Relaxed structures from a DFT study of Mn on Mo's site at the top of the slip by 1/2[1-11] on (110) in Mo (Im-3m)

They can include metastable forms and reference structures, such as a clean host or a free molecule. Learned potentials proposed many of the starting structures, and made any amorphous part.

A guest at one site (MnMo119, net moment 3.2 μB), relaxed in r2SCAN with the slip held:
120
Lattice="7.2765 -5.1453 0 1.8191 10.2905 0 0.4548 -1.2863 22.4573" pbc="T T T"
Mo 4.547 -1.288 1.024
Mo 7.274 -1.285 1.029
Mo 0.916 1.295 1.013
Mo 3.64 1.284 1.028
Mo 6.363 1.283 1.029
Mo 2.732 3.863 1.029
Mo 5.455 3.861 1.028
Mo 8.18 3.851 1.013
Mo 1.822 6.43 1.028
Mo 4.549 6.434 1.024
Mo 5.478 -3.874 1.052
Mo 1.799 -1.272 1.053
Mn 7.275 -5.145 3.252
Mo 3.638 -2.573 3.253
Mo 6.36 -2.559 3.253
Mo 2.747 -0.003 3.251
Mo 5.463 0.009 3.254
Mo 8.186 0 3.253
Mo 1.802 2.547 3.253
Mo 4.548 2.573 3.254
Mo 7.294 2.598 3.253
Mo 3.632 5.136 3.254
Mo 6.348 5.149 3.252
Mo 2.736 7.704 3.253
Mo 5.478 -3.874 5.455
Mo 1.798 -1.272 5.455
Mo 4.548 -1.289 5.484
Mo 7.273 -1.285 5.48
Mo 0.916 1.295 5.494
Mo 3.641 1.284 5.48
Mo 6.364 1.282 5.479
Mo 8.18 3.85 5.493
Mo 2.732 3.863 5.479
Mo 5.455 3.861 5.48
Mo 1.822 6.43 5.48
Mo 4.548 6.434 5.484
Mo 7.277 -5.145 7.702
Mo 3.638 -2.572 7.686
Mo 6.365 -2.572 7.704
Mo 2.731 -0.003 7.704
Mo 5.457 0 7.701
Mo 8.186 0 7.7
Mo 1.82 2.573 7.701
Mo 4.548 2.573 7.7
Mo 7.276 2.572 7.701
Mo 3.638 5.146 7.701
Mo 6.365 5.148 7.703
Mo 2.731 7.717 7.704
Mo 5.456 -3.858 9.92
Mo 1.82 -1.288 9.919
Mo 4.548 -1.289 9.925
Mo 7.278 -1.287 9.921
Mo 0.908 1.286 9.92
Mo 3.637 1.287 9.922
Mo 6.367 1.287 9.926
Mo 2.729 3.86 9.925
Mo 5.459 3.858 9.921
Mo 8.187 3.857 9.919
Mo 1.818 6.434 9.922
Mo 4.548 6.432 9.925
Mo 6.823 -3.858 12.352
Mo 3.182 -1.286 12.353
Mo 5.912 -1.285 12.353
Mo 2.275 1.285 12.355
Mo 5.003 1.283 12.354
Mo 7.732 1.286 12.357
Mo 1.365 3.857 12.354
Mo 4.093 3.86 12.356
Mo 6.82 3.861 12.352
Mo 3.183 6.431 12.353
Mo 5.912 6.433 12.353
Mo 2.273 9.005 12.352
Mo 5.003 -2.573 14.575
Mo 7.731 -2.572 14.576
Mo 1.364 -0.001 14.575
Mo 4.094 0 14.577
Mo 6.822 0 14.574
Mo 3.183 2.572 14.574
Mo 5.912 2.574 14.578
Mo 8.64 2.573 14.574
Mo 2.275 5.145 14.577
Mo 5.003 5.145 14.575
Mo 7.731 5.146 14.575
Mo 4.093 7.718 14.576
Mo 6.822 -3.859 16.798
Mo 3.183 -1.286 16.798
Mo 5.912 -1.286 16.8
Mo 2.274 1.287 16.798
Mo 5.003 1.285 16.795
Mo 7.732 1.287 16.798
Mo 1.365 3.858 16.795
Mo 4.093 3.86 16.801
Mo 6.822 3.858 16.798
Mo 3.183 6.432 16.798
Mo 5.912 6.432 16.799
Mo 2.274 9.005 16.799
Mo 5.002 -2.574 19.028
Mo 7.732 -2.574 19.03
Mo 1.364 -0.001 19.031
Mo 4.092 0 19.03
Mo 6.821 -0.001 19.028
Mo 3.184 2.573 19.027
Mo 5.914 2.573 19.03
Mo 8.641 2.573 19.031
Mo 2.273 5.147 19.03
Mo 5.003 5.146 19.028
Mo 7.73 5.146 19.031
Mo 4.095 7.717 19.031
Mo 6.819 -3.858 21.255
Mo 3.185 -1.288 21.255
Mo 5.913 -1.286 21.257
Mo 2.274 1.286 21.257
Mo 5.002 1.286 21.259
Mo 7.732 1.286 21.257
Mo 1.364 3.859 21.26
Mo 4.092 3.859 21.257
Mo 6.82 3.861 21.255
Mo 3.186 6.431 21.255
Mo 5.912 6.432 21.271
Mo 2.274 9.004 21.256

A guest at one site (MnMo119, net moment 3.2 μB), relaxed in r2SCAN with the slip held:
120
Lattice="7.2765 -5.1453 0 1.8191 10.2905 0 0.4548 -1.2863 22.4573" pbc="T T T"
Mo 5.457 -3.859 1.027
Mo 1.818 -1.286 1.027
Mo 4.548 -1.287 1.028
Mo 7.277 -1.287 1.026
Mo 0.909 1.286 1.028
Mo 3.638 1.286 1.027
Mo 6.367 1.286 1.029
Mo 2.729 3.859 1.026
Mo 5.458 3.859 1.026
Mo 8.186 3.859 1.026
Mo 1.819 6.432 1.025
Mo 4.548 6.431 1.03
Mo 7.278 -5.145 3.257
Mo 3.639 -2.572 3.255
Mo 6.365 -2.572 3.258
Mo 2.731 -0.001 3.258
Mo 5.458 0 3.255
Mo 8.187 -0.001 3.258
Mo 1.818 2.573 3.258
Mo 4.545 2.573 3.258
Mo 7.277 2.572 3.255
Mo 3.638 5.146 3.255
Mo 6.369 5.144 3.258
Mo 2.727 7.719 3.259
Mo 5.456 -3.856 5.486
Mo 1.824 -1.29 5.487
Mo 4.548 -1.286 5.501
Mo 7.272 -1.283 5.487
Mo 0.91 1.286 5.482
Mo 3.639 1.283 5.485
Mo 6.367 1.289 5.485
Mo 2.727 3.858 5.488
Mo 5.457 3.858 5.489
Mo 8.187 3.86 5.488
Mo 1.819 6.432 5.489
Mo 4.548 6.429 5.485
Mo 7.272 -5.157 7.699
Mo 3.645 -2.576 7.709
Mo 6.389 -2.589 7.728
Mo 2.708 0.016 7.727
Mo 5.452 0.003 7.709
Mo 8.179 0.002 7.71
Mo 1.823 2.584 7.699
Mo 4.549 2.57 7.71
Mo 7.275 2.569 7.711
Mo 3.64 5.149 7.71
Mo 6.365 5.148 7.709
Mo 2.735 7.716 7.71
Mo 5.447 -3.858 9.949
Mo 1.842 -1.318 9.932
Mo 4.548 -1.284 9.91
Mo 7.253 -1.258 9.934
Mn 0.912 1.285 9.888
Mo 3.649 1.285 9.948
Mo 6.39 1.305 9.932
Mo 2.691 3.821 9.926
Mo 5.457 3.86 9.925
Mo 8.222 3.899 9.927
Mo 1.819 6.43 9.936
Mo 4.524 6.415 9.932
Mo 6.825 -3.836 12.295
Mo 3.181 -1.265 12.346
Mo 5.915 -1.307 12.348
Mo 2.268 1.267 12.294
Mo 4.095 3.853 12.346
Mo 6.822 3.86 12.348
Mo 5.009 1.292 12.362
Mo 7.724 1.273 12.364
Mo 1.377 3.876 12.366
Mo 3.19 6.445 12.363
Mo 5.907 6.424 12.362
Mo 2.26 8.989 12.365
Mo 5.008 -2.576 14.564
Mo 7.734 -2.579 14.558
Mo 1.362 0.006 14.558
Mo 4.086 0.004 14.562
Mo 6.822 0 14.58
Mo 3.181 2.574 14.567
Mo 5.911 2.575 14.574
Mo 8.638 2.573 14.576
Mo 2.278 5.145 14.575
Mo 5.003 5.143 14.574
Mo 7.733 5.144 14.567
Mo 4.094 7.719 14.578
Mo 6.823 -3.858 16.79
Mo 3.185 -1.285 16.791
Mo 5.91 -1.288 16.79
Mo 2.273 1.285 16.789
Mo 5.001 1.287 16.795
Mo 7.731 1.285 16.795
Mo 1.366 3.857 16.793
Mo 4.093 3.858 16.795
Mo 6.823 3.86 16.795
Mo 3.184 6.433 16.795
Mo 5.913 6.431 16.794
Mo 2.273 9.006 16.793
Mo 5.003 -2.572 19.024
Mo 7.731 -2.573 19.023
Mo 1.365 0 19.024
Mo 4.092 -0.001 19.024
Mo 6.823 -0.002 19.023
Mo 3.183 2.573 19.025
Mo 5.912 2.572 19.025
Mo 8.64 2.573 19.027
Mo 2.274 5.145 19.026
Mo 5.004 5.146 19.026
Mo 7.732 5.146 19.024
Mo 4.092 7.719 19.023
Mo 6.822 -3.859 21.254
Mo 3.183 -1.286 21.254
Mo 5.912 -1.286 21.253
Mo 2.274 1.286 21.253
Mo 5.004 1.286 21.253
Mo 7.731 1.287 21.253
Mo 1.364 3.859 21.254
Mo 4.093 3.858 21.254
Mo 6.82 3.859 21.256
Mo 3.185 6.431 21.256
Mo 5.912 6.432 21.253
Mo 2.274 9.005 21.253

A guest at one site (MnMo119, net moment 3 μB), relaxed in r2SCAN with the slip held:
120
Lattice="7.2765 -5.1453 0 1.8191 10.2905 0 0.4548 -1.2863 22.4573" pbc="T T T"
Mo 5.456 -3.859 1.03
Mo 1.82 -1.287 1.029
Mo 4.548 -1.288 1.028
Mo 7.278 -1.288 1.028
Mo 0.909 1.286 1.03
Mo 3.637 1.287 1.028
Mo 6.366 1.286 1.027
Mo 2.729 3.86 1.027
Mo 5.459 3.859 1.029
Mo 8.186 3.86 1.03
Mo 1.818 6.433 1.029
Mo 4.548 6.433 1.027
Mo 7.277 -5.146 3.256
Mo 3.639 -2.572 3.27
Mo 6.365 -2.572 3.255
Mo 2.73 -0.002 3.255
Mo 5.459 0 3.256
Mo 8.185 0 3.26
Mo 1.82 2.573 3.257
Mo 4.547 2.573 3.259
Mo 7.276 2.573 3.257
Mo 3.638 5.145 3.256
Mo 6.366 5.147 3.255
Mo 2.731 7.717 3.255
Mo 5.476 -3.874 5.508
Mo 1.802 -1.272 5.508
Mo 4.547 -1.287 5.483
Mo 7.273 -1.285 5.485
Mo 0.915 1.295 5.471
Mo 3.642 1.284 5.484
Mo 6.364 1.283 5.487
Mo 2.731 3.862 5.487
Mo 5.454 3.862 5.485
Mo 8.181 3.85 5.471
Mo 1.822 6.43 5.484
Mo 4.549 6.433 5.483
Mn 7.277 -5.145 7.698
Mo 3.638 -2.574 7.702
Mo 6.357 -2.556 7.705
Mo 2.743 0.001 7.709
Mo 5.462 0.006 7.706
Mo 8.186 0 7.706
Mo 1.801 2.55 7.701
Mo 4.548 2.573 7.706
Mo 7.294 2.595 7.701
Mo 3.633 5.138 7.707
Mo 6.353 5.145 7.709
Mo 2.737 7.701 7.705
Mo 5.484 -3.89 9.878
Mo 1.791 -1.256 9.878
Mo 4.535 -1.29 9.936
Mo 7.274 -1.284 9.924
Mo 0.905 1.316 9.941
Mo 3.641 1.282 9.923
Mo 6.361 1.281 9.922
Mo 8.192 3.833 9.942
Mo 2.735 3.866 9.924
Mo 5.454 3.86 9.926
Mo 1.821 6.43 9.923
Mo 4.56 6.434 9.937
Mo 6.821 -3.861 12.342
Mo 3.176 -1.295 12.337
Mo 7.732 1.291 12.348
Mo 1.364 3.853 12.348
Mo 5.921 6.443 12.338
Mo 2.273 9.004 12.345
Mo 5.917 -1.278 12.358
Mo 2.276 1.286 12.358
Mo 5 1.283 12.354
Mo 4.096 3.863 12.357
Mo 6.819 3.86 12.359
Mo 3.179 6.424 12.358
Mo 5.001 -2.573 14.568
Mo 7.732 -2.573 14.574
Mo 1.365 -0.002 14.569
Mo 4.093 0 14.574
Mo 6.824 0 14.574
Mo 3.183 2.572 14.574
Mo 5.913 2.573 14.575
Mo 8.642 2.574 14.574
Mo 2.272 5.146 14.574
Mo 5.002 5.145 14.574
Mo 7.73 5.147 14.571
Mo 4.094 7.717 14.569
Mo 6.821 -3.86 16.794
Mo 3.183 -1.287 16.794
Mo 5.913 -1.286 16.796
Mo 2.274 1.286 16.797
Mo 5.002 1.286 16.796
Mo 7.731 1.287 16.798
Mo 1.364 3.858 16.796
Mo 4.094 3.859 16.797
Mo 6.821 3.859 16.795
Mo 3.183 6.431 16.796
Mo 5.912 6.433 16.795
Mo 2.275 9.005 16.795
Mo 5.002 -2.573 19.026
Mo 7.731 -2.572 19.027
Mo 1.364 -0.001 19.026
Mo 4.094 0 19.027
Mo 6.822 0 19.026
Mo 3.183 2.572 19.027
Mo 5.912 2.573 19.029
Mo 8.64 2.573 19.026
Mo 2.275 5.145 19.028
Mo 5.002 5.145 19.026
Mo 7.732 5.146 19.027
Mo 4.093 7.718 19.027
Mo 6.822 -3.86 21.255
Mo 3.183 -1.287 21.256
Mo 5.912 -1.287 21.257
Mo 2.275 1.287 21.254
Mo 5.003 1.286 21.254
Mo 7.732 1.286 21.255
Mo 1.364 3.859 21.253
Mo 4.093 3.859 21.258
Mo 6.821 3.859 21.255
Mo 3.183 6.432 21.255
Mo 5.913 6.432 21.256
Mo 2.274 9.005 21.256

A guest at one site (MnMo119, net moment 3.1 μB), relaxed in r2SCAN with the slip held:
120
Lattice="7.2765 -5.1453 0 1.8191 10.2905 0 0.4548 -1.2863 22.4573" pbc="T T T"
Mo 5.456 -3.858 1.027
Mo 1.822 -1.286 1.027
Mo 4.548 -1.286 1.044
Mo 7.274 -1.286 1.027
Mo 0.91 1.286 1.027
Mo 3.64 1.285 1.027
Mo 6.368 1.286 1.028
Mo 2.729 3.858 1.029
Mo 5.457 3.859 1.031
Mo 8.186 3.859 1.029
Mo 1.819 6.432 1.032
Mo 4.547 6.431 1.028
Mo 7.269 -5.155 3.242
Mo 1.825 2.582 3.242
Mo 3.639 -2.571 3.252
Mo 6.389 -2.588 3.279
Mo 2.708 0.015 3.279
Mo 5.457 -0.002 3.251
Mo 8.184 0.001 3.256
Mo 4.55 2.57 3.256
Mo 7.272 2.569 3.257
Mo 3.642 5.15 3.257
Mo 6.364 5.147 3.256
Mo 2.732 7.716 3.256
Mo 5.44 -3.856 5.483
Mo 1.826 -1.301 5.482
Mo 4.549 -1.286 5.482
Mo 7.269 -1.272 5.483
Mn 0.909 1.287 5.478
Mo 3.655 1.284 5.483
Mo 6.373 1.294 5.482
Mo 2.712 3.835 5.481
Mo 5.457 3.859 5.485
Mo 8.203 3.883 5.482
Mo 1.819 6.431 5.482
Mo 4.542 6.424 5.482
Mo 7.274 -5.151 7.718
Mo 3.639 -2.571 7.707
Mo 6.389 -2.592 7.675
Mo 2.707 0.018 7.675
Mo 5.456 -0.001 7.706
Mo 8.184 0 7.702
Mo 1.822 2.579 7.717
Mo 4.551 2.57 7.701
Mo 7.275 2.569 7.701
Mo 3.639 5.149 7.701
Mo 6.363 5.148 7.701
Mo 2.731 7.717 7.702
Mo 5.457 -3.858 9.928
Mo 1.825 -1.284 9.925
Mo 4.549 -1.287 9.896
Mo 7.269 -1.288 9.924
Mo 0.91 1.285 9.926
Mo 3.639 1.284 9.929
Mo 6.367 1.286 9.923
Mo 2.732 3.86 9.92
Mo 5.457 3.859 9.916
Mo 8.182 3.861 9.919
Mo 1.819 6.432 9.919
Mo 4.548 6.433 9.924
Mo 3.187 -1.284 12.35
Mo 5.907 -1.288 12.349
Mo 4.093 3.856 12.349
Mo 6.824 3.86 12.349
Mo 6.82 -3.859 12.355
Mo 2.275 1.289 12.354
Mo 5.005 1.288 12.357
Mo 7.732 1.284 12.353
Mo 1.363 3.858 12.351
Mo 3.182 6.433 12.353
Mo 5.91 6.429 12.357
Mo 2.276 9.005 12.351
Mo 5.003 -2.572 14.574
Mo 7.731 -2.573 14.574
Mo 1.365 0.001 14.574
Mo 4.093 -0.001 14.574
Mo 6.822 -0.001 14.575
Mo 3.184 2.573 14.576
Mo 5.913 2.573 14.573
Mo 8.64 2.573 14.575
Mo 2.275 5.145 14.573
Mo 5.003 5.146 14.575
Mo 7.731 5.145 14.573
Mo 4.092 7.719 14.573
Mo 6.821 -3.859 16.797
Mo 3.183 -1.287 16.797
Mo 5.912 -1.286 16.797
Mo 2.274 1.287 16.798
Mo 5.004 1.286 16.798
Mo 7.732 1.287 16.795
Mo 1.364 3.859 16.798
Mo 4.093 3.858 16.795
Mo 6.821 3.859 16.798
Mo 3.184 6.431 16.798
Mo 5.911 6.431 16.796
Mo 2.274 9.004 16.796
Mo 5.003 -2.572 19.029
Mo 7.732 -2.573 19.028
Mo 1.364 0 19.029
Mo 4.093 0 19.029
Mo 6.822 0 19.03
Mo 3.184 2.572 19.027
Mo 5.912 2.573 19.026
Mo 8.64 2.573 19.028
Mo 2.274 5.145 19.026
Mo 5.003 5.146 19.03
Mo 7.731 5.145 19.028
Mo 4.092 7.718 19.028
Mo 6.821 -3.858 21.258
Mo 3.185 -1.287 21.258
Mo 5.912 -1.288 21.255
Mo 2.273 1.286 21.259
Mo 5.001 1.287 21.257
Mo 7.731 1.285 21.255
Mo 1.365 3.858 21.257
Mo 4.093 3.86 21.255
Mo 6.823 3.859 21.257
Mo 3.183 6.433 21.257
Mo 5.912 6.433 21.255
Mo 2.274 9.004 21.258

A guest at one site (MnMo119, net moment 3.1 μB), relaxed in r2SCAN with the slip held:
120
Lattice="7.2765 -5.1453 0 1.8191 10.2905 0 0.4548 -1.2863 22.4573" pbc="T T T"
Mo 5.439 -3.857 1.026
Mo 1.827 -1.3 1.025
Mo 4.548 -1.286 1.026
Mo 7.268 -1.272 1.026
Mn 0.91 1.287 1.023
Mo 3.657 1.284 1.024
Mo 6.372 1.294 1.025
Mo 2.711 3.834 1.025
Mo 5.457 3.858 1.026
Mo 8.204 3.884 1.025
Mo 1.819 6.431 1.025
Mo 4.543 6.424 1.025
Mo 6.388 -2.587 3.226
Mo 2.707 0.014 3.226
Mo 8.184 0.001 3.25
Mo 7.274 2.568 3.249
Mo 3.641 5.15 3.249
Mo 2.732 7.717 3.25
Mo 7.27 -5.154 3.264
Mo 3.639 -2.57 3.254
Mo 5.457 -0.002 3.254
Mo 1.826 2.581 3.263
Mo 4.55 2.571 3.25
Mo 6.365 5.147 3.25
Mo 5.456 -3.857 5.481
Mo 1.821 -1.286 5.481
Mo 4.548 -1.287 5.466
Mo 7.275 -1.286 5.481
Mo 0.909 1.286 5.48
Mo 3.64 1.285 5.481
Mo 6.367 1.287 5.48
Mo 2.728 3.859 5.48
Mo 5.458 3.859 5.477
Mo 8.186 3.859 5.479
Mo 1.819 6.431 5.478
Mo 4.548 6.431 5.48
Mo 7.277 -5.145 7.701
Mo 3.638 -2.571 7.703
Mo 6.366 -2.573 7.701
Mo 2.729 0 7.7
Mo 5.457 -0.001 7.703
Mo 8.187 -0.002 7.701
Mo 1.819 2.572 7.701
Mo 4.546 2.573 7.701
Mo 7.276 2.572 7.704
Mo 3.639 5.146 7.704
Mo 6.369 5.145 7.701
Mo 2.728 7.718 7.7
Mo 5.457 -3.858 9.922
Mo 1.819 -1.286 9.924
Mo 4.548 -1.286 9.922
Mo 7.278 -1.285 9.924
Mo 0.908 1.285 9.924
Mo 3.638 1.287 9.924
Mo 6.367 1.288 9.92
Mo 2.729 3.858 9.925
Mo 5.458 3.86 9.928
Mo 8.185 3.858 9.925
Mo 1.819 6.433 9.927
Mo 4.548 6.43 9.921
Mo 6.822 -3.858 12.355
Mo 3.183 -1.287 12.355
Mo 5.912 -1.286 12.354
Mo 2.274 1.287 12.355
Mo 5.004 1.286 12.354
Mo 7.733 1.285 12.354
Mo 1.364 3.859 12.357
Mo 4.092 3.859 12.355
Mo 6.822 3.859 12.358
Mo 3.183 6.432 12.358
Mo 5.911 6.43 12.353
Mo 2.273 9.005 12.355
Mo 5.003 -2.573 14.578
Mo 7.731 -2.573 14.577
Mo 1.364 0 14.577
Mo 4.093 0 14.576
Mo 6.821 0 14.579
Mo 3.183 2.572 14.576
Mo 5.913 2.572 14.574
Mo 8.641 2.573 14.578
Mo 2.274 5.146 14.574
Mo 5.003 5.145 14.58
Mo 7.731 5.145 14.577
Mo 4.093 7.718 14.576
Mo 6.821 -3.859 16.801
Mo 3.185 -1.286 16.801
Mo 5.912 -1.287 16.799
Mo 2.273 1.286 16.801
Mo 5.001 1.287 16.8
Mo 7.731 1.286 16.798
Mo 1.364 3.858 16.8
Mo 4.093 3.86 16.798
Mo 6.823 3.859 16.8
Mo 3.183 6.433 16.801
Mo 5.912 6.433 16.798
Mo 2.275 9.005 16.801
Mo 5.003 -2.573 19.043
Mo 7.729 -2.572 19.028
Mo 1.364 0 19.03
Mo 4.095 -0.002 19.028
Mo 6.823 0.001 19.03
Mo 3.182 2.572 19.029
Mo 5.912 2.573 19.032
Mo 8.642 2.573 19.03
Mo 2.274 5.145 19.032
Mo 5.002 5.144 19.03
Mo 7.73 5.148 19.028
Mo 4.095 7.717 19.029
Mo 2.281 1.296 21.241
Mo 2.266 8.994 21.242
Mo 6.843 -3.874 21.281
Mo 3.163 -1.272 21.28
Mo 5.912 -1.288 21.253
Mo 5.004 1.285 21.256
Mo 7.727 1.282 21.258
Mo 1.362 3.86 21.257
Mo 4.096 3.864 21.257
Mo 6.82 3.861 21.257
Mo 3.186 6.431 21.257
Mo 5.913 6.434 21.253
